Relaxed surfaces of AgSbSiO5 (Pnna)

Miller indices refer to the conventional cell with roughly a = 12.7 Å, b = 10.8 Å, c = 6.3 Å. A slab's termination, or an adsorbate's site, needn't be the most stable one. Unless it was free, the lattice is the bulk crystal's, which may come from another functional.

A (210) slab (16 Ag, 80 O, 16 Sb and 16 Si atoms), relaxed in r2SCAN with the first 54 atoms held:
128
Lattice="6.2761 0 0 0 25.0175 0 0 0 24.8342" pbc="T T F"
Ag 2.916 6.489 10.342
Ag 3.36 18.998 10.342
O 4.792 3.809 10.37
O 1.484 16.318 10.37
O 4.476 9.792 10.559
O 1.8 22.301 10.559
Si 5.791 4.877 11.1
Sb 3.138 11.132 11.1
Si 0.485 17.386 11.1
Sb 3.138 23.64 11.1
O 1.8 12.471 11.64
O 4.476 24.98 11.64
O 4.792 5.945 11.83
O 1.484 18.454 11.83
Ag 2.916 3.265 11.857
Ag 3.36 15.774 11.857
O 4.593 12.095 12.009
O 1.683 24.604 12.009
O 0.507 4.133 12.148
Ag 0.222 9.396 12.065
O 5.77 16.641 12.148
Ag 6.054 21.905 12.065
O 2.631 10.068 12.686
O 3.645 22.577 12.686
O 4.938 2.134 12.927
O 1.338 14.643 12.927
Si 4.707 0.536 13.148
Si 1.569 13.044 13.148
O 4.622 8.353 13.256
O 1.654 20.861 13.256
O 1.455 1.991 13.434
O 4.821 14.5 13.434
O 2.798 6.258 13.533
O 3.478 18.767 13.533
Sb 0 3.251 13.843
Sb 4.707 6.428 13.76
O 0.34 6.708 13.8
Si 3.623 9.506 13.843
Sb 0 15.76 13.843
Sb 1.569 18.937 13.76
O 5.936 19.217 13.8
Si 2.653 22.015 13.843
Sb 1.569 0.075 13.926
O 0.34 12.303 13.886
Sb 4.707 12.584 13.926
O 5.936 24.812 13.886
O 3.478 0.245 14.152
O 2.798 12.754 14.152
O 4.821 4.512 14.251
O 1.455 17.021 14.251
O 4.622 10.659 14.429
O 1.654 23.168 14.429
Si 1.569 5.967 14.537
Si 4.707 18.476 14.537
Sb 5.804 6.815 7.256
Sb 0.472 19.323 7.256
O 1.109 8.336 7.385
O 5.168 20.844 7.385
O 3.507 1.862 7.547
O 1.137 5.687 7.547
O 2.769 14.371 7.547
O 5.14 18.196 7.547
O 1.708 11.804 7.645
O 4.568 24.313 7.645
O 4.573 5.125 7.736
O 1.703 17.634 7.736
O 3.396 9.628 8.068
O 2.881 22.137 8.068
Sb 1.487 9.964 8.249
Sb 4.789 22.473 8.249
O 0.182 3.26 8.279
O 6.094 15.769 8.279
O 5.861 10.336 8.424
O 0.415 22.844 8.424
Si 3.937 0.547 8.485
Sb 4.472 3.35 8.511
Si 2.339 13.056 8.485
Sb 1.804 15.858 8.511
Si 1.154 4.508 8.649
Si 5.122 17.017 8.649
O 5.071 7.742 8.953
Si 4.698 9.346 8.979
O 1.205 20.251 8.953
Si 1.578 21.855 8.979
O 2.588 3.93 9.128
O 3.688 16.438 9.128
O 4.992 1.419 9.371
O 1.284 13.928 9.371
O 3.5 12.379 9.473
O 2.776 24.887 9.473
Ag 0.714 0.714 9.704
Ag 5.562 13.222 9.704
O 0.589 5.401 9.987
O 5.687 17.91 9.987
O 1.693 10.102 10.191
O 4.583 22.611 10.191
O 1.352 4.391 14.729
O 4.924 16.9 14.729
O 2.658 8.982 15.035
O 3.618 21.491 15.035
Ag 3.291 3.326 15.536
Ag 2.985 15.835 15.536
O 6.01 2.464 15.607
O 0.266 14.972 15.607
O 4.527 6.859 15.758
O 1.749 19.368 15.758
O 1.328 0.327 15.901
O 4.948 12.836 15.901
O 1.811 6.552 16.055
O 4.465 19.061 16.055
Sb 3.107 8.005 16.612
Sb 3.169 20.514 16.612
Si 0.696 1.652 16.683
Si 5.58 14.16 16.683
Ag 0.021 7.677 16.836
Ag 6.255 20.186 16.836
Ag 4.965 10.88 16.882
Ag 1.311 23.389 16.882
O 2.048 2.464 17.139
O 4.228 14.973 17.139
O 4.605 8.823 17.522
O 1.671 21.332 17.522
Ag 3.977 1.664 17.6
Ag 2.299 14.173 17.6
O 1.727 8.5 17.791
O 4.55 21.009 17.791
O 5.974 1.223 17.861
O 0.302 13.731 17.861

A (010) slab (16 Ag, 80 O, 16 Sb and 16 Si atoms), relaxed in r2SCAN with the first 48 atoms held:
128
Lattice="12.5521 0 0 0 12.7549 0 0 0 27.6854" pbc="T T F"
Ag 3.36 4.662 12.153
Ag 9.636 4.662 12.153
Ag 2.916 11.04 12.153
Ag 9.192 11.04 12.153
O 1.455 0.291 12.445
O 7.731 0.291 12.445
O 1.484 3.105 12.443
O 7.76 3.105 12.443
O 4.821 6.668 12.445
O 11.097 6.668 12.445
O 4.792 9.483 12.443
O 11.069 9.483 12.443
O 1.338 6.159 12.58
O 7.615 6.159 12.58
O 4.938 12.537 12.58
O 11.214 12.537 12.58
O 3.478 1.799 13.581
O 9.754 1.799 13.581
O 2.798 8.177 13.581
O 9.074 8.177 13.581
Si 4.707 0.787 13.843
Si 10.983 0.787 13.843
Sb 1.569 1.691 13.843
Sb 7.845 1.691 13.843
Si 1.569 7.165 13.843
Si 7.845 7.165 13.843
Sb 4.707 8.068 13.843
Sb 10.983 8.068 13.843
O 5.936 1.799 14.104
O 12.212 1.799 14.104
O 0.34 8.177 14.104
O 6.616 8.177 14.104
O 1.8 6.159 15.105
O 8.076 6.159 15.105
O 4.476 12.537 15.105
O 10.753 12.537 15.105
O 1.683 0.291 15.24
O 7.959 0.291 15.24
O 1.654 3.105 15.242
O 7.931 3.105 15.242
O 4.593 6.668 15.24
O 10.869 6.668 15.24
O 4.622 9.483 15.242
O 10.898 9.483 15.242
Ag 6.054 4.662 15.532
Ag 12.33 4.662 15.532
Ag 0.222 11.04 15.532
Ag 6.498 11.04 15.532
O 4.285 6.44 7.303
O 6.614 5.004 7.664
O 9.502 5.647 7.695
O 12.102 4.578 7.947
Si 5.044 5.33 8.184
O 4.257 3.956 8.417
Sb 1.533 4.623 8.426
Si 10.811 5.194 8.643
Ag 4.432 8.109 8.557
Sb 8.14 4.756 8.779
Ag 5.029 2.063 8.921
Ag 10.831 1.911 9.227
O 11.855 0.031 9.438
O 5.846 0.118 9.375
O 9.902 3.943 9.36
O 5.175 6.265 9.585
O 11.127 6.409 9.669
O 1.348 3.196 9.784
O 7.387 3.251 9.755
O 1.41 5.998 9.803
O 4.691 9.712 9.805
O 10.716 9.755 9.961
O 7.933 6.145 10.056
Ag 9.355 8.108 10.165
O 0.33 8.293 10.887
O 6.686 8.291 10.951
Si 11.902 9.586 11.032
Sb 0.004 6.404 11.111
Si 5.676 9.586 11.059
O 0.439 10.844 11.143
Sb 6.255 0.004 11.195
O 12.06 1.933 11.247
Si 0.496 3.211 11.173
Si 6.682 3.213 11.249
Sb 6.28 6.401 11.199
O 6.727 10.858 11.201
Sb 12.515 12.74 11.193
O 5.704 1.939 11.269
O 12.06 4.492 11.27
O 5.752 4.515 11.405
O 2.616 10.892 16.282
O 2.569 8.316 16.422
O 8.916 8.311 16.429
Si 3.544 9.59 16.438
O 8.919 10.87 16.413
Sb 3.141 0.024 16.486
O 3.591 4.481 16.483
O 9.849 4.467 16.544
Sb 3.113 6.379 16.489
Sb 9.381 6.365 16.494
Si 9.906 9.588 16.509
Sb 9.42 0.026 16.574
Si 2.539 3.208 16.624
O 3.549 1.913 16.734
Si 8.761 3.208 16.656
O 9.741 1.916 16.8
Ag 6.213 1.73 17.528
O 4.796 12.523 17.629
O 7.574 3.378 17.723
O 1.558 3.334 17.883
O 4.254 9.629 17.93
O 10.751 9.569 17.902
O 10.825 12.372 17.881
O 7.991 0.032 18.017
O 2.037 12.642 18.102
O 8.727 6.415 18.25
O 2.709 6.493 18.311
O 6.767 10.322 18.329
Ag 7.7 8.293 18.462
Ag 1.893 8.438 18.765
Sb 5.003 11.135 18.907
Si 7.674 11.575 19.045
Ag 1.298 1.731 19.129
O 1.12 10.332 19.268
Sb 10.946 10.996 19.258
Si 1.907 11.706 19.501
O 8.966 10.96 19.743
O 3.477 11.381 20.022
O 6.364 12.029 19.991
O 1.147 0.061 20.382

A (110) slab (16 Ag, 80 O, 16 Sb and 16 Si atoms), relaxed in r2SCAN with the first 62 atoms held:
128
Lattice="6.2761 0 0 0 16.6878 0 0 0 30.8496" pbc="T T F"
Ag 6.054 6.388 11.654
O 3.478 2.941 12.008
O 1.455 1.056 12.113
Sb 1.569 3.027 12.278
O 4.476 9.431 12.263
O 4.792 13.482 12.328
O 5.936 3.279 12.408
O 1.654 5.01 12.436
O 4.938 0.754 12.544
O 3.645 6.818 12.461
O 1.683 8.955 12.488
O 0.507 15.298 12.623
Si 4.707 2.337 12.861
Ag 2.916 16.022 13.183
Si 2.653 5.907 13.369
Si 5.791 14.251 13.369
Ag 2.916 12.479 13.554
Si 4.707 9.477 13.876
O 0.507 13.203 14.114
O 1.683 2.858 14.249
O 4.938 11.059 14.193
O 3.645 4.996 14.276
O 1.654 6.803 14.302
O 5.936 8.535 14.329
O 4.792 15.019 14.409
O 4.476 2.382 14.474
Sb 1.569 8.786 14.459
O 1.455 10.757 14.624
O 3.478 8.872 14.729
Ag 6.054 5.426 15.083
Sb 3.138 3.47 15.425
Sb 0 11.813 15.425
Ag 0.222 1.513 15.766
O 2.798 14.755 16.121
O 4.821 12.87 16.225
O 1.8 4.557 16.376
O 1.484 8.608 16.44
Sb 4.707 14.84 16.391
O 4.622 0.136 16.548
O 0.34 15.092 16.521
O 2.631 1.943 16.574
O 4.593 4.081 16.601
O 5.77 10.424 16.736
O 1.338 12.568 16.657
Si 1.569 14.15 16.973
Ag 3.36 11.148 17.296
Si 3.623 1.032 17.481
Si 0.485 9.376 17.481
Ag 3.36 7.605 17.666
Si 1.569 4.603 17.989
O 5.77 8.328 18.226
O 1.338 6.185 18.305
O 2.631 0.121 18.388
O 4.622 1.929 18.414
O 0.34 3.66 18.441
O 4.593 14.672 18.361
O 1.484 10.145 18.522
Sb 4.707 3.912 18.571
O 1.8 14.196 18.586
O 4.821 5.883 18.737
O 2.798 3.998 18.841
Ag 0.222 0.551 19.196
Sb 0.063 4.835 7.101
O 4.933 6.108 7.636
O 2.959 7.88 7.831
O 1.472 5.678 8.147
O 0.437 8.141 8.138
O 2.495 11.53 8.237
O 1.862 1.903 8.269
O 4.728 9.87 8.308
Ag 0.504 10.881 8.319
O 5.892 3.484 8.449
Sb 4.81 7.903 8.354
O 3.906 13.946 8.477
O 2.564 14.51 8.455
Si 1.703 7.211 8.619
Ag 3.246 0.325 9.15
Si 3.556 10.808 9.136
Si 0.707 2.453 9.218
Ag 3.724 3.067 9.36
O 0.214 13.468 9.804
Si 1.612 14.296 9.835
O 5.927 1.404 9.921
O 2.737 9.781 10.127
O 4.567 11.709 10.088
O 1.279 15.865 10.096
O 1.883 7.228 10.238
O 4.7 7.649 10.233
O 1.446 3.363 10.362
Sb 4.577 13.685 10.351
O 4.741 15.658 10.551
O 2.654 13.648 10.895
Ag 0.179 10.387 11.103
Sb 6.263 0.018 11.287
Sb 3.134 8.331 11.326
Ag 6.024 12.966 19.255
Sb 6.26 6.93 19.57
Sb 3.109 15.295 19.555
O 1.426 8.027 20.293
O 3.418 9.97 20.305
O 4.995 3.576 20.502
Sb 1.499 9.926 20.5
O 5.854 10.298 20.633
O 1.543 11.927 20.582
O 1.46 15.901 20.585
O 3.445 13.749 20.735
O 4.264 16.344 20.715
O 4.924 7.752 20.761
O 0.436 5.615 20.91
Si 4.652 9.29 21.1
Si 5.946 4.351 21.588
Si 2.398 12.859 21.595
Ag 5.514 12.478 22.001
O 1.077 3.613 22.103
Ag 2.997 4.539 22.111
O 1.192 13.687 22.377
Si 4.257 16.348 22.378
O 1.536 9.861 22.481
Sb 1.183 15.668 22.473
Ag 2.363 2.129 22.648
O 4.428 9.449 22.72
O 3.328 12.061 22.676
O 4.903 4.741 22.758
O 5.57 15.462 22.823
O 4.106 1.164 22.92
O 3.037 15.422 22.979
O 1.015 0.725 23.169
Sb 2.979 10.322 23.649

A (100) slab (16 Ag, 80 O, 16 Sb and 16 Si atoms), relaxed in r2SCAN with the first 48 atoms held:
128
Lattice="10.7609 0 0 0 12.5521 0 0 0 27.1549" pbc="T T F"
O 9.47 1.484 12.213
O 6.671 1.654 12.213
O 9.47 7.76 12.213
O 6.671 7.931 12.213
Si 0 0.485 12.296
Si 5.38 2.653 12.296
Si 0 6.761 12.296
Si 5.38 8.929 12.296
O 1.291 1.484 12.379
O 4.089 1.654 12.379
O 1.291 7.76 12.379
O 4.089 7.931 12.379
O 5.486 3.645 13.577
O 10.655 5.77 13.577
O 5.486 9.921 13.577
O 10.655 12.046 13.577
O 2.429 3.478 13.686
O 2.952 5.936 13.686
O 2.429 9.754 13.686
O 2.952 12.212 13.686
Sb 2.69 1.569 13.794
Ag 9.76 3.36 13.769
Ag 6.381 6.054 13.769
Sb 2.69 7.845 13.794
Ag 9.76 9.636 13.769
Ag 6.381 12.33 13.769
Si 2.69 4.707 14.697
Si 2.69 10.983 14.697
O 1.293 1.455 15.194
O 4.088 1.683 15.194
O 1.293 7.731 15.194
O 4.088 7.959 15.194
O 9.333 1.338 15.267
O 6.808 1.8 15.267
O 9.333 7.615 15.267
O 6.808 8.076 15.267
Sb 0 0 15.485
Sb 5.38 3.138 15.485
Sb 0 6.276 15.485
Sb 5.38 9.414 15.485
O 3.952 4.476 15.703
O 1.428 4.938 15.703
O 3.952 10.753 15.703
O 1.428 11.214 15.703
O 6.673 4.593 15.776
O 9.468 4.821 15.776
O 6.673 10.869 15.776
O 9.468 11.097 15.776
Sb 3.001 4.444 7.22
Sb 3.001 10.72 7.22
O 4.858 3.431 7.273
O 4.858 9.707 7.273
O 3.499 0.263 7.396
O 3.499 6.539 7.396
O 2.122 2.589 7.562
O 2.122 8.865 7.562
O 0.923 5.051 7.925
O 0.923 11.327 7.925
Ag 5.705 0.219 8.001
Ag 5.705 6.495 8.001
Si 2.819 1.363 8.359
Ag 10.714 3.039 8.379
Si 2.819 7.639 8.359
Ag 10.714 9.315 8.379
O 9.203 5.005 8.828
O 9.203 11.281 8.828
O 6.657 4.636 8.966
O 6.657 10.912 8.966
Sb 5.235 3.273 9.151
O 3.539 4.459 9.232
Sb 0.008 6.126 9.198
Sb 5.235 9.549 9.151
O 3.539 10.735 9.232
Sb 0.008 12.402 9.198
O 6.703 1.884 9.33
O 6.703 8.16 9.33
O 1.631 0.903 9.407
O 9.574 1.397 9.356
O 1.631 7.179 9.407
O 9.574 7.674 9.356
O 3.967 1.783 9.459
O 3.967 8.059 9.459
Si 7.989 4.767 9.886
Si 7.989 11.043 9.886
Sb 8.061 1.623 10.788
Sb 8.061 7.899 10.788
Ag 2.152 3.274 10.887
O 8.351 3.522 10.85
O 7.823 5.999 10.903
Ag 2.152 9.55 10.887
O 8.351 9.798 10.85
O 7.823 12.275 10.903
O 5.27 3.688 11.065
O 0.123 5.677 11.06
Ag 3.725 5.901 11.085
O 5.27 9.964 11.065
O 0.123 11.953 11.06
Ag 3.725 12.177 11.085
Si 8.09 1.591 16.279
Si 8.09 7.868 16.279
Ag 3.747 0.409 17.07
Ag 3.747 6.685 17.07
Sb 8.089 4.731 17.178
Sb 8.089 11.007 17.178
O 7.817 0.353 17.259
O 8.347 2.828 17.277
O 7.817 6.63 17.259
O 8.347 9.104 17.277
O 0.191 0.397 17.389
O 0.191 6.673 17.389
O 5.116 2.885 17.455
O 5.116 9.161 17.455
Si 5.214 4.278 18.266
Si 5.214 10.554 18.266
O 6.714 4.628 18.616
O 4.028 5.197 18.632
O 6.714 10.904 18.616
O 4.028 11.473 18.632
O 9.365 4.971 18.704
O 9.365 11.247 18.704
Si 10.575 6.137 18.863
Si 10.575 12.413 18.863
Ag 10.64 3.229 19.409
Ag 10.64 9.506 19.409
O 0.796 5.056 19.602
O 0.796 11.332 19.602
O 10.352 1.212 19.729
O 10.352 7.488 19.729
